Relaxed structures from a DFT study of these cases:
- 1,3-diisopropylimidazol-2-ylidene adsorbed on bare Cu(111)
- the reaction IiPr → C9H15N2* + H* (by C-H scission; IiPr = 1,3-diisopropylimidazol-2-ylidene) on bare Cu(111)

They can include metastable forms and reference structures, such as a clean host or a free molecule. Learned potentials proposed many of the starting structures, and made any amorphous part.

A molecule (C9H16N2), relaxed in r2SCAN+rVV10:
27
C9H16N2
C 3.19 0.3 1.167
C 2.364 -0.742 0.426
C 3.065 -1.25 -0.827
N 1.039 -0.218 0.101
C -0.107 -0.766 0.595
N -1.065 0.028 0.039
C -2.492 -0.171 0.285
C -3.09 1.034 0.999
C -3.224 -0.496 -1.01
C -0.54 1.025 -0.763
C 0.805 0.867 -0.724
H 4.146 -0.126 1.474
H 2.663 0.648 2.055
H 3.399 1.163 0.53
H 2.156 -1.581 1.091
H 3.266 -0.434 -1.524
H 4.02 -1.707 -0.564
H 2.452 -1.994 -1.336
H -2.522 -1.038 0.947
H -4.135 0.843 1.247
H -3.053 1.924 0.368
H -2.546 1.243 1.921
H -3.192 0.348 -1.703
H -2.773 -1.359 -1.5
H -4.271 -0.719 -0.804
H -1.139 1.75 -1.286
H 1.585 1.43 -1.207

A slab (C9Cu108H16N2), relaxed in r2SCAN+rVV10 with the first 54 atoms held:
135
Lattice="13.0813 0 0 -6.5407 11.3288 0 0 0 30" pbc="T T F"
Cu 2.907 0 6
Cu 7.267 0 6
Cu 11.628 0 6
Cu 0.727 1.259 6
Cu 5.087 1.259 6
Cu 9.448 1.259 6
Cu -1.454 2.518 6
Cu 2.907 2.518 6
Cu 7.267 2.518 6
Cu 0.727 3.776 6
Cu 5.087 3.776 6
Cu 9.448 3.776 6
Cu -1.454 5.035 6
Cu 2.907 5.035 6
Cu 7.267 5.035 6
Cu -3.634 6.294 6
Cu 0.727 6.294 6
Cu 5.087 6.294 6
Cu -1.454 7.552 6
Cu 2.907 7.552 6
Cu 7.267 7.552 6
Cu -3.634 8.811 6
Cu 0.727 8.811 6
Cu 5.087 8.811 6
Cu -5.814 10.07 6
Cu -1.454 10.07 6
Cu 2.907 10.07 6
Cu 1.454 0 8.056
Cu 5.814 0 8.056
Cu 10.174 0 8.056
Cu -0.727 1.259 8.056
Cu 3.634 1.259 8.056
Cu 7.994 1.259 8.056
Cu 1.454 2.518 8.056
Cu 5.814 2.518 8.056
Cu 10.174 2.518 8.056
Cu -0.727 3.776 8.056
Cu 3.634 3.776 8.056
Cu 7.994 3.776 8.056
Cu -2.907 5.035 8.056
Cu 1.454 5.035 8.056
Cu 5.814 5.035 8.056
Cu -0.727 6.294 8.056
Cu 3.634 6.294 8.056
Cu 7.994 6.294 8.056
Cu -2.907 7.552 8.056
Cu 1.454 7.552 8.056
Cu 5.814 7.552 8.056
Cu -5.087 8.811 8.056
Cu -0.727 8.811 8.056
Cu 3.634 8.811 8.056
Cu -2.907 10.07 8.056
Cu 1.454 10.07 8.056
Cu 5.814 10.07 8.056
Cu 2.179 1.258 10.092
Cu 6.542 1.256 10.1
Cu 10.896 1.261 10.096
Cu -0.01 2.515 10.087
Cu 4.365 2.514 10.093
Cu 8.726 2.516 10.1
Cu 2.184 3.778 10.082
Cu 6.539 3.769 10.095
Cu -0.03 5.044 10.139
Cu 4.365 5.034 10.095
Cu 8.722 5.024 10.089
Cu -2.16 6.272 10.138
Cu 2.175 6.291 10.098
Cu 6.54 6.291 10.094
Cu 4.358 7.55 10.1
Cu -4.362 7.555 10.081
Cu 0.002 7.554 10.098
Cu -2.18 8.806 10.094
Cu 2.18 8.81 10.1
Cu 6.536 8.813 10.093
Cu -4.365 10.075 10.092
Cu 0 10.069 10.099
Cu 4.356 10.069 10.099
Cu -2.181 11.326 10.099
Cu 2.178 11.326 10.1
Cu 6.534 11.324 10.092
Cu -2.164 3.807 10.161
Cu 0.729 1.24 12.113
Cu 5.087 1.255 12.139
Cu 9.443 1.252 12.139
Cu 2.916 2.508 12.119
Cu 7.262 2.512 12.14
Cu 11.623 2.496 12.129
Cu 0.736 3.764 12.062
Cu 5.084 3.772 12.137
Cu 9.432 3.765 12.141
Cu 2.912 5.035 12.12
Cu 7.253 5.028 12.123
Cu 0.732 6.307 12.136
Cu 5.085 6.291 12.138
Cu 9.428 6.29 12.062
Cu -1.443 7.567 12.125
Cu 2.909 7.552 12.141
Cu 7.254 7.556 12.119
Cu -3.638 8.819 12.11
Cu 0.73 8.816 12.141
Cu 5.083 8.809 12.139
Cu -1.455 10.073 12.139
Cu 2.905 10.068 12.14
Cu 7.264 10.065 12.136
Cu -3.635 11.327 12.138
Cu 0.725 11.326 12.14
Cu 5.084 11.32 12.137
Cu -1.456 5.032 12.564
H 0.587 3.59 13.968
H -3.484 6.502 13.967
C -1.448 5.047 14.568
C 0.587 3.609 15.07
H 2.726 3.671 15.149
H 1.97 5.268 15.149
C -3.483 6.484 15.069
H 1.22 1.565 15.159
H -0.536 1.764 15.181
H 8.23 4.813 15.153
H 7.46 6.404 15.154
H -2.377 8.339 15.177
H -4.134 8.522 15.154
N -0.569 4.435 15.421
N -2.32 5.669 15.42
C 0.405 2.18 15.548
C 1.882 4.249 15.533
C 8.309 5.833 15.535
C -3.314 7.916 15.545
H 0.42 2.116 16.639
H 1.952 4.272 16.623
H 8.244 5.81 16.626
H -3.33 7.982 16.635
C -0.887 4.672 16.737
C -1.99 5.449 16.737
H -2.562 5.858 17.55
H -0.309 4.272 17.55

A slab (C9Cu108H16N2), relaxed in r2SCAN+rVV10 with the first 54 atoms held:
135
Lattice="13.0813 0 0 -6.5407 11.3288 0 0 0 30" pbc="T T F"
Cu 2.907 0 6
Cu 7.267 0 6
Cu 11.628 0 6
Cu 0.727 1.259 6
Cu 5.087 1.259 6
Cu 9.448 1.259 6
Cu -1.454 2.518 6
Cu 2.907 2.518 6
Cu 7.267 2.518 6
Cu 0.727 3.776 6
Cu 5.087 3.776 6
Cu 9.448 3.776 6
Cu -1.454 5.035 6
Cu 2.907 5.035 6
Cu 7.267 5.035 6
Cu -3.634 6.294 6
Cu 0.727 6.294 6
Cu 5.087 6.294 6
Cu -1.454 7.552 6
Cu 2.907 7.552 6
Cu 7.267 7.552 6
Cu -3.634 8.811 6
Cu 0.727 8.811 6
Cu 5.087 8.811 6
Cu -5.814 10.07 6
Cu -1.454 10.07 6
Cu 2.907 10.07 6
Cu 1.454 0 8.056
Cu 5.814 0 8.056
Cu 10.174 0 8.056
Cu -0.727 1.259 8.056
Cu 3.634 1.259 8.056
Cu 7.994 1.259 8.056
Cu 1.454 2.518 8.056
Cu 5.814 2.518 8.056
Cu 10.174 2.518 8.056
Cu -0.727 3.776 8.056
Cu 3.634 3.776 8.056
Cu 7.994 3.776 8.056
Cu -2.907 5.035 8.056
Cu 1.454 5.035 8.056
Cu 5.814 5.035 8.056
Cu -0.727 6.294 8.056
Cu 3.634 6.294 8.056
Cu 7.994 6.294 8.056
Cu -2.907 7.552 8.056
Cu 1.454 7.552 8.056
Cu 5.814 7.552 8.056
Cu -5.087 8.811 8.056
Cu -0.727 8.811 8.056
Cu 3.634 8.811 8.056
Cu -2.907 10.07 8.056
Cu 1.454 10.07 8.056
Cu 5.814 10.07 8.056
Cu 0.005 0.002 10.094
Cu 4.361 -0.001 10.099
Cu 2.18 1.26 10.099
Cu 6.543 1.26 10.096
Cu 10.908 1.264 10.088
Cu -0.003 2.522 10.098
Cu 4.359 2.516 10.099
Cu 8.727 2.546 10.138
Cu 2.181 3.775 10.1
Cu 6.537 3.776 10.098
Cu -0.002 5.029 10.097
Cu 4.359 5.034 10.1
Cu 8.726 5.004 10.139
Cu -2.174 6.286 10.088
Cu 2.181 6.29 10.099
Cu 6.544 6.289 10.097
Cu 0.005 7.548 10.093
Cu 4.362 7.55 10.099
Cu 8.716 7.554 10.081
Cu -2.181 8.81 10.093
Cu 2.179 8.805 10.093
Cu 6.537 8.815 10.094
Cu -4.361 10.074 10.093
Cu -0.004 10.063 10.093
Cu 4.36 10.069 10.093
Cu 2.175 11.325 10.081
Cu 10.865 3.775 10.162
Cu 2.907 -0.001 12.139
Cu 9.455 1.243 12.06
Cu 0.732 1.255 12.139
Cu 5.083 1.254 12.139
Cu -1.438 2.508 12.137
Cu 2.907 2.515 12.139
Cu 7.248 2.518 12.129
Cu 0.732 3.774 12.139
Cu 5.078 3.774 12.14
Cu -1.436 5.041 12.133
Cu 2.906 5.033 12.139
Cu 7.25 5.031 12.133
Cu -3.629 6.306 12.06
Cu 0.732 6.294 12.139
Cu 5.084 6.294 12.14
Cu 2.907 7.549 12.139
Cu -1.442 7.561 12.117
Cu 7.261 7.556 12.118
Cu -3.633 8.822 12.118
Cu 0.729 8.81 12.138
Cu 5.087 8.809 12.137
Cu -5.811 10.068 12.136
Cu -1.454 10.068 12.139
Cu 2.907 10.055 12.118
Cu 0.72 11.321 12.115
Cu 5.098 11.318 12.119
Cu 9.449 3.775 12.565
H 9.346 1.274 13.969
H -3.556 6.276 13.97
C 9.44 3.775 14.57
C 9.357 1.284 15.072
C -3.559 6.265 15.072
H 4.061 10.872 15.15
H 11.506 1.062 15.152
H 7.2 1.188 15.179
H -1.401 6.347 15.163
H 7.376 6.501 15.168
H -2.204 7.921 15.157
H 8.29 8.014 15.155
H 1.474 10.948 15.159
N 9.401 2.704 15.422
N 9.472 4.845 15.422
C 8.069 0.639 15.548
C 10.611 0.566 15.534
C -2.263 6.9 15.542
C 8.277 6.993 15.542
H 10.668 0.521 16.625
H 8.022 0.591 16.639
H -2.208 6.942 16.632
H 8.228 7.041 16.633
C 9.408 3.1 16.739
C 9.453 4.449 16.739
H 9.382 2.398 17.552
H 9.474 5.152 17.552

A slab (C9Cu108H16N2), relaxed in r2SCAN+rVV10 with the first 54 atoms held:
135
Lattice="13.0813 0 0 -6.5407 11.3288 0 0 0 30" pbc="T T F"
Cu 2.907 0 6
Cu 7.267 0 6
Cu 11.628 0 6
Cu 0.727 1.259 6
Cu 5.087 1.259 6
Cu 9.448 1.259 6
Cu -1.454 2.518 6
Cu 2.907 2.518 6
Cu 7.267 2.518 6
Cu 0.727 3.776 6
Cu 5.087 3.776 6
Cu 9.448 3.776 6
Cu -1.454 5.035 6
Cu 2.907 5.035 6
Cu 7.267 5.035 6
Cu -3.634 6.294 6
Cu 0.727 6.294 6
Cu 5.087 6.294 6
Cu -1.454 7.552 6
Cu 2.907 7.552 6
Cu 7.267 7.552 6
Cu -3.634 8.811 6
Cu 0.727 8.811 6
Cu 5.087 8.811 6
Cu -5.814 10.07 6
Cu -1.454 10.07 6
Cu 2.907 10.07 6
Cu 1.454 0 8.056
Cu 5.814 0 8.056
Cu 10.174 0 8.056
Cu -0.727 1.259 8.056
Cu 3.634 1.259 8.056
Cu 7.994 1.259 8.056
Cu 1.454 2.518 8.056
Cu 5.814 2.518 8.056
Cu 10.174 2.518 8.056
Cu -0.727 3.776 8.056
Cu 3.634 3.776 8.056
Cu 7.994 3.776 8.056
Cu -2.907 5.035 8.056
Cu 1.454 5.035 8.056
Cu 5.814 5.035 8.056
Cu -0.727 6.294 8.056
Cu 3.634 6.294 8.056
Cu 7.994 6.294 8.056
Cu -2.907 7.552 8.056
Cu 1.454 7.552 8.056
Cu 5.814 7.552 8.056
Cu -5.087 8.811 8.056
Cu -0.727 8.811 8.056
Cu 3.634 8.811 8.056
Cu -2.907 10.07 8.056
Cu 1.454 10.07 8.056
Cu 5.814 10.07 8.056
Cu 0.003 0.001 10.098
Cu 8.72 0.003 10.081
Cu 2.181 1.257 10.1
Cu 6.536 1.26 10.093
Cu 10.902 1.254 10.094
Cu 0 2.517 10.099
Cu 4.357 2.516 10.099
Cu 8.717 2.523 10.092
Cu 2.179 3.774 10.1
Cu 6.534 3.771 10.092
Cu 10.901 3.774 10.099
Cu 0.002 5.032 10.1
Cu 4.355 5.037 10.096
Cu 8.72 5.034 10.092
Cu -2.176 6.29 10.093
Cu 2.186 6.292 10.1
Cu 6.531 6.291 10.087
Cu -0.001 7.545 10.095
Cu -4.357 7.554 10.082
Cu -2.176 8.81 10.095
Cu 2.182 8.8 10.089
Cu 6.511 8.819 10.139
Cu 4.381 10.049 10.137
Cu -4.366 10.067 10.099
Cu -0.001 10.067 10.094
Cu -2.183 11.326 10.1
Cu 4.376 7.583 10.161
Cu 7.255 0.004 12.118
Cu 11.64 0.013 12.123
Cu 0.731 1.263 12.141
Cu 5.084 1.256 12.139
Cu 9.444 1.267 12.109
Cu -1.454 2.52 12.138
Cu 2.906 2.515 12.141
Cu 7.265 2.512 12.136
Cu 0.726 3.773 12.14
Cu 5.084 3.767 12.137
Cu 9.447 3.775 12.138
Cu -1.453 5.031 12.139
Cu 2.903 5.028 12.14
Cu 7.27 5.016 12.112
Cu -3.624 6.284 12.118
Cu 0.722 6.288 12.14
Cu 5.081 6.272 12.129
Cu -1.457 7.548 12.137
Cu 2.891 7.541 12.142
Cu 7.276 7.54 12.062
Cu -3.628 8.811 12.121
Cu 0.713 8.804 12.123
Cu -5.809 10.081 12.137
Cu -1.455 10.067 12.138
Cu 2.889 10.067 12.063
Cu -3.632 11.327 12.141
Cu 5.084 8.806 12.564
H 7.134 7.378 13.967
H 3.04 10.248 13.965
C 5.091 8.818 14.568
H 10.681 0.778 15.149
H 8.922 0.949 15.132
H 7.755 5.339 15.139
C 7.128 7.385 15.07
H -3.815 7.451 15.145
H 0.911 10.135 15.145
C 3.047 10.244 15.068
H 6 5.543 15.157
H 1.703 8.557 15.199
H -4.575 9.045 15.192
N 5.972 8.209 15.421
N 4.219 9.44 15.42
C 9.748 0.353 15.526
C 6.941 5.952 15.532
C 8.422 8.016 15.547
C 1.766 9.589 15.549
H 9.738 0.431 16.616
H 6.951 5.877 16.623
H -4.586 8.009 16.637
H 1.696 9.6 16.639
C 5.654 8.448 16.738
C 4.55 9.224 16.737
H 3.979 9.635 17.549
H 6.233 8.049 17.551

A slab (C9Cu108H16N2), relaxed in r2SCAN+rVV10 with the first 54 atoms held:
135
Lattice="13.0813 0 0 -6.5407 11.3288 0 0 0 30" pbc="T T F"
Cu 2.907 0 6
Cu 7.267 0 6
Cu 11.628 0 6
Cu 0.727 1.259 6
Cu 5.087 1.259 6
Cu 9.448 1.259 6
Cu -1.454 2.518 6
Cu 2.907 2.518 6
Cu 7.267 2.518 6
Cu 0.727 3.776 6
Cu 5.087 3.776 6
Cu 9.448 3.776 6
Cu -1.454 5.035 6
Cu 2.907 5.035 6
Cu 7.267 5.035 6
Cu -3.634 6.294 6
Cu 0.727 6.294 6
Cu 5.087 6.294 6
Cu -1.454 7.552 6
Cu 2.907 7.552 6
Cu 7.267 7.552 6
Cu -3.634 8.811 6
Cu 0.727 8.811 6
Cu 5.087 8.811 6
Cu -5.814 10.07 6
Cu -1.454 10.07 6
Cu 2.907 10.07 6
Cu 1.454 0 8.056
Cu 5.814 0 8.056
Cu 10.174 0 8.056
Cu -0.727 1.259 8.056
Cu 3.634 1.259 8.056
Cu 7.994 1.259 8.056
Cu 1.454 2.518 8.056
Cu 5.814 2.518 8.056
Cu 10.174 2.518 8.056
Cu -0.727 3.776 8.056
Cu 3.634 3.776 8.056
Cu 7.994 3.776 8.056
Cu -2.907 5.035 8.056
Cu 1.454 5.035 8.056
Cu 5.814 5.035 8.056
Cu -0.727 6.294 8.056
Cu 3.634 6.294 8.056
Cu 7.994 6.294 8.056
Cu -2.907 7.552 8.056
Cu 1.454 7.552 8.056
Cu 5.814 7.552 8.056
Cu -5.087 8.811 8.056
Cu -0.727 8.811 8.056
Cu 3.634 8.811 8.056
Cu -2.907 10.07 8.056
Cu 1.454 10.07 8.056
Cu 5.814 10.07 8.056
Cu -0.002 0.002 10.1
Cu 4.358 0.001 10.093
Cu 8.721 0 10.099
Cu 2.176 1.255 10.095
Cu 6.541 1.254 10.099
Cu 10.902 1.259 10.099
Cu 0 2.524 10.103
Cu 4.358 2.513 10.093
Cu 8.721 2.512 10.095
Cu -2.174 3.777 10.096
Cu 2.172 3.772 10.092
Cu 6.543 3.773 10.092
Cu 4.358 5.034 10.083
Cu 8.721 5.028 10.09
Cu -2.174 6.29 10.091
Cu 2.155 6.3 10.129
Cu 6.546 6.293 10.088
Cu 0.023 7.528 10.147
Cu -4.362 7.554 10.088
Cu 4.353 7.553 10.092
Cu -2.176 8.809 10.089
Cu 2.179 8.814 10.096
Cu 6.538 8.811 10.098
Cu -4.363 10.072 10.094
Cu 0.004 10.06 10.099
Cu 4.359 10.072 10.098
Cu 0.024 5.062 10.155
Cu 11.626 -0.001 12.139
Cu 0.725 1.257 12.141
Cu 5.086 1.257 12.136
Cu 9.448 1.256 12.139
Cu 2.904 2.511 12.125
Cu 7.267 2.513 12.137
Cu 11.628 2.515 12.135
Cu 5.093 3.77 12.113
Cu 9.442 3.768 12.122
Cu -1.445 5.033 12.117
Cu 2.889 5.027 12.073
Cu 7.265 5.032 12.133
Cu 5.095 6.296 12.094
Cu 9.435 6.293 12.103
Cu -1.446 7.543 12.097
Cu 2.894 7.561 12.119
Cu 7.266 7.551 12.134
Cu -3.643 8.812 12.116
Cu 0.738 8.8 12.143
Cu 5.086 8.812 12.133
Cu -1.452 10.076 12.111
Cu 2.907 10.071 12.14
Cu 7.265 10.069 12.138
Cu -3.635 11.327 12.135
Cu 0.727 11.326 12.139
Cu 0.728 3.777 12.155
Cu 0.726 6.285 12.853
H 3.194 5.601 13.95
H -1.987 5.486 14.203
H -1.234 8.176 14.164
H 4.645 3.869 14.902
C 0.864 6.21 14.887
H 5.293 6.371 14.939
C 3.318 5.545 15.044
H 2.951 3.413 15.113
H 4.027 7.587 15.137
H -2.697 8.44 15.119
C -2.3 5.695 15.232
H -3.355 5.974 15.201
C -1.641 8.172 15.183
C 3.717 4.129 15.418
C 4.347 6.588 15.441
N 1.999 5.88 15.581
H -1.106 8.944 15.741
H -2.189 4.773 15.805
C -1.47 6.813 15.828
N -0.044 6.433 15.896
H 3.889 4.031 16.493
H 4.526 6.584 16.52
C 1.805 5.899 16.94
H -1.758 6.911 16.878
C 0.518 6.247 17.137
H 2.587 5.667 17.639
H -0.047 6.377 18.043

A slab (C9Cu108H16N2), relaxed in r2SCAN+rVV10 with the first 54 atoms held:
135
Lattice="13.0813 0 0 -6.5407 11.3288 0 0 0 30" pbc="T T F"
Cu 2.907 0 6
Cu 7.267 0 6
Cu 11.628 0 6
Cu 0.727 1.259 6
Cu 5.087 1.259 6
Cu 9.448 1.259 6
Cu -1.454 2.518 6
Cu 2.907 2.518 6
Cu 7.267 2.518 6
Cu 0.727 3.776 6
Cu 5.087 3.776 6
Cu 9.448 3.776 6
Cu -1.454 5.035 6
Cu 2.907 5.035 6
Cu 7.267 5.035 6
Cu -3.634 6.294 6
Cu 0.727 6.294 6
Cu 5.087 6.294 6
Cu -1.454 7.552 6
Cu 2.907 7.552 6
Cu 7.267 7.552 6
Cu -3.634 8.811 6
Cu 0.727 8.811 6
Cu 5.087 8.811 6
Cu -5.814 10.07 6
Cu -1.454 10.07 6
Cu 2.907 10.07 6
Cu 1.454 0 8.056
Cu 5.814 0 8.056
Cu 10.174 0 8.056
Cu -0.727 1.259 8.056
Cu 3.634 1.259 8.056
Cu 7.994 1.259 8.056
Cu 1.454 2.518 8.056
Cu 5.814 2.518 8.056
Cu 10.174 2.518 8.056
Cu -0.727 3.776 8.056
Cu 3.634 3.776 8.056
Cu 7.994 3.776 8.056
Cu -2.907 5.035 8.056
Cu 1.454 5.035 8.056
Cu 5.814 5.035 8.056
Cu -0.727 6.294 8.056
Cu 3.634 6.294 8.056
Cu 7.994 6.294 8.056
Cu -2.907 7.552 8.056
Cu 1.454 7.552 8.056
Cu 5.814 7.552 8.056
Cu -5.087 8.811 8.056
Cu -0.727 8.811 8.056
Cu 3.634 8.811 8.056
Cu -2.907 10.07 8.056
Cu 1.454 10.07 8.056
Cu 5.814 10.07 8.056
Cu 2.183 1.256 10.099
Cu 6.538 1.257 10.097
Cu 10.901 1.257 10.084
Cu 0.002 2.517 10.097
Cu 4.357 2.513 10.097
Cu 8.716 2.525 10.087
Cu -2.179 3.777 10.097
Cu 2.179 3.773 10.099
Cu 6.534 3.771 10.088
Cu 0.003 5.034 10.1
Cu 4.356 5.034 10.089
Cu 8.726 5.037 10.088
Cu -2.176 6.293 10.097
Cu 2.186 6.294 10.101
Cu 6.537 6.296 10.084
Cu 0 7.548 10.098
Cu -4.359 7.555 10.089
Cu -2.179 8.81 10.098
Cu 2.179 8.802 10.095
Cu 4.373 10.046 10.137
Cu -4.366 10.065 10.101
Cu -0.002 10.067 10.097
Cu -6.534 11.325 10.095
Cu -2.182 11.325 10.1
Cu 2.18 11.327 10.085
Cu 4.371 7.584 10.153
Cu 6.507 8.817 10.151
Cu 2.91 -0.001 12.142
Cu 7.259 0.001 12.13
Cu 11.643 0.016 12.09
Cu 0.733 1.263 12.137
Cu 5.085 1.255 12.139
Cu 9.439 1.27 12.093
Cu -1.453 2.524 12.129
Cu 2.907 2.515 12.14
Cu 7.266 2.513 12.137
Cu 0.728 3.774 12.14
Cu 5.086 3.764 12.129
Cu 9.449 3.773 12.137
Cu -1.452 5.033 12.139
Cu 2.905 5.029 12.135
Cu 7.278 5.012 12.096
Cu -3.625 6.287 12.128
Cu 0.724 6.289 12.141
Cu 5.081 6.272 12.095
Cu -1.454 7.549 12.138
Cu 7.287 7.544 12.092
Cu -3.63 8.809 12.134
Cu 0.718 8.807 12.135
Cu -5.805 10.078 12.15
Cu -1.455 10.066 12.139
Cu 2.883 10.062 12.092
Cu 2.895 7.548 12.15
Cu 5.089 8.81 12.55
H 6.368 6.663 13.944
H 3.862 10.993 13.938
C 5.112 8.827 14.551
C 6.365 6.675 15.048
C 3.867 10.986 15.043
H 8.427 0.47 15.132
H 10.665 1.782 15.123
H 6.087 4.552 15.142
H 8.338 5.844 15.128
H 12.186 0.885 15.159
H 4.575 5.464 15.163
H 8.314 7.609 15.16
H 1.927 10.033 15.152
N 5.66 7.908 15.403
N 4.586 9.762 15.4
C 11.156 0.89 15.519
C 5.603 5.452 15.529
C 7.807 6.713 15.523
C 2.426 10.932 15.52
H 11.161 0.96 16.61
H 5.592 5.391 16.62
H 7.872 6.685 16.614
H 2.365 10.951 16.611
C 5.476 8.261 16.719
C 4.8 9.43 16.717
H 5.839 7.66 17.533
H 4.458 10.045 17.53

A slab (C9Cu108H16N2), relaxed in r2SCAN+rVV10 with the first 54 atoms held:
135
Lattice="13.0813 0 0 -6.5407 11.3288 0 0 0 30" pbc="T T F"
Cu 2.907 0 6
Cu 7.267 0 6
Cu 11.628 0 6
Cu 0.727 1.259 6
Cu 5.087 1.259 6
Cu 9.448 1.259 6
Cu -1.454 2.518 6
Cu 2.907 2.518 6
Cu 7.267 2.518 6
Cu 0.727 3.776 6
Cu 5.087 3.776 6
Cu 9.448 3.776 6
Cu -1.454 5.035 6
Cu 2.907 5.035 6
Cu 7.267 5.035 6
Cu -3.634 6.294 6
Cu 0.727 6.294 6
Cu 5.087 6.294 6
Cu -1.454 7.552 6
Cu 2.907 7.552 6
Cu 7.267 7.552 6
Cu -3.634 8.811 6
Cu 0.727 8.811 6
Cu 5.087 8.811 6
Cu -5.814 10.07 6
Cu -1.454 10.07 6
Cu 2.907 10.07 6
Cu 1.454 0 8.056
Cu 5.814 0 8.056
Cu 10.174 0 8.056
Cu -0.727 1.259 8.056
Cu 3.634 1.259 8.056
Cu 7.994 1.259 8.056
Cu 1.454 2.518 8.056
Cu 5.814 2.518 8.056
Cu 10.174 2.518 8.056
Cu -0.727 3.776 8.056
Cu 3.634 3.776 8.056
Cu 7.994 3.776 8.056
Cu -2.907 5.035 8.056
Cu 1.454 5.035 8.056
Cu 5.814 5.035 8.056
Cu -0.727 6.294 8.056
Cu 3.634 6.294 8.056
Cu 7.994 6.294 8.056
Cu -2.907 7.552 8.056
Cu 1.454 7.552 8.056
Cu 5.814 7.552 8.056
Cu -5.087 8.811 8.056
Cu -0.727 8.811 8.056
Cu 3.634 8.811 8.056
Cu -2.907 10.07 8.056
Cu 1.454 10.07 8.056
Cu 5.814 10.07 8.056
Cu 0.001 0.003 10.09
Cu 4.366 0.011 10.103
Cu 8.713 -0.001 10.103
Cu 2.179 1.264 10.091
Cu 6.54 1.258 10.07
Cu 10.912 1.28 10.116
Cu -0.023 2.521 10.134
Cu 4.368 2.514 10.108
Cu 8.719 2.516 10.107
Cu 2.169 3.778 10.097
Cu 6.541 3.768 10.106
Cu -0.026 5.031 10.131
Cu 4.36 5.033 10.094
Cu 8.725 5.03 10.095
Cu -2.174 6.257 10.128
Cu 2.18 6.289 10.093
Cu 6.54 6.294 10.095
Cu -4.359 7.548 10.095
Cu -0.001 7.545 10.083
Cu 4.36 7.551 10.096
Cu -2.188 8.811 10.077
Cu 2.182 8.805 10.087
Cu 6.541 8.807 10.094
Cu -4.361 10.072 10.088
Cu 0 10.079 10.102
Cu 4.358 10.069 10.085
Cu -2.157 3.773 10.179
Cu 0.751 1.242 12.11
Cu 9.447 1.239 12.102
Cu 2.913 2.516 12.13
Cu 0.75 3.778 12.132
Cu 5.073 3.799 12.133
Cu 9.41 3.785 12.122
Cu 2.91 5.038 12.135
Cu 7.255 5.037 12.132
Cu 0.752 6.312 12.113
Cu 5.086 6.297 12.136
Cu 9.422 6.302 12.129
Cu -1.457 7.584 12.065
Cu 2.911 7.551 12.136
Cu 7.26 7.55 12.137
Cu -3.645 8.814 12.123
Cu 0.736 8.823 12.111
Cu 5.085 8.8 12.133
Cu -5.808 10.057 12.122
Cu -1.47 10.062 12.118
Cu 2.904 10.057 12.123
Cu -3.629 11.328 12.127
Cu 5.092 11.283 12.095
Cu 5.089 1.259 12.181
Cu 7.248 2.512 12.168
Cu 0.713 11.326 12.178
Cu 11.625 2.476 12.332
Cu -1.451 5.069 12.342
H 6.544 1.26 13.126
H -1.147 7.461 13.992
C -1.294 4.917 14.282
C 11.56 2.386 14.37
H 12.482 0.436 14.509
H 9.94 0.945 14.497
H 9.395 2.628 14.611
H 0.559 1.764 14.659
C -0.454 1.44 14.918
C 10.193 1.935 14.892
N -1.28 3.733 14.948
C -1.147 7.314 15.086
H -3.299 7.47 15.202
H 1.008 7.451 15.19
N -1.15 5.861 15.259
H -2.434 8.998 15.408
H 0.156 8.991 15.351
C -2.414 7.933 15.646
C 0.129 7.934 15.623
H -0.51 1.34 16.013
H 10.195 1.85 15.99
C -1.136 3.938 16.305
C -1.054 5.273 16.498
H -2.465 7.821 16.732
H 0.187 7.862 16.712
H -1.107 3.133 17.015
H -0.932 5.846 17.401
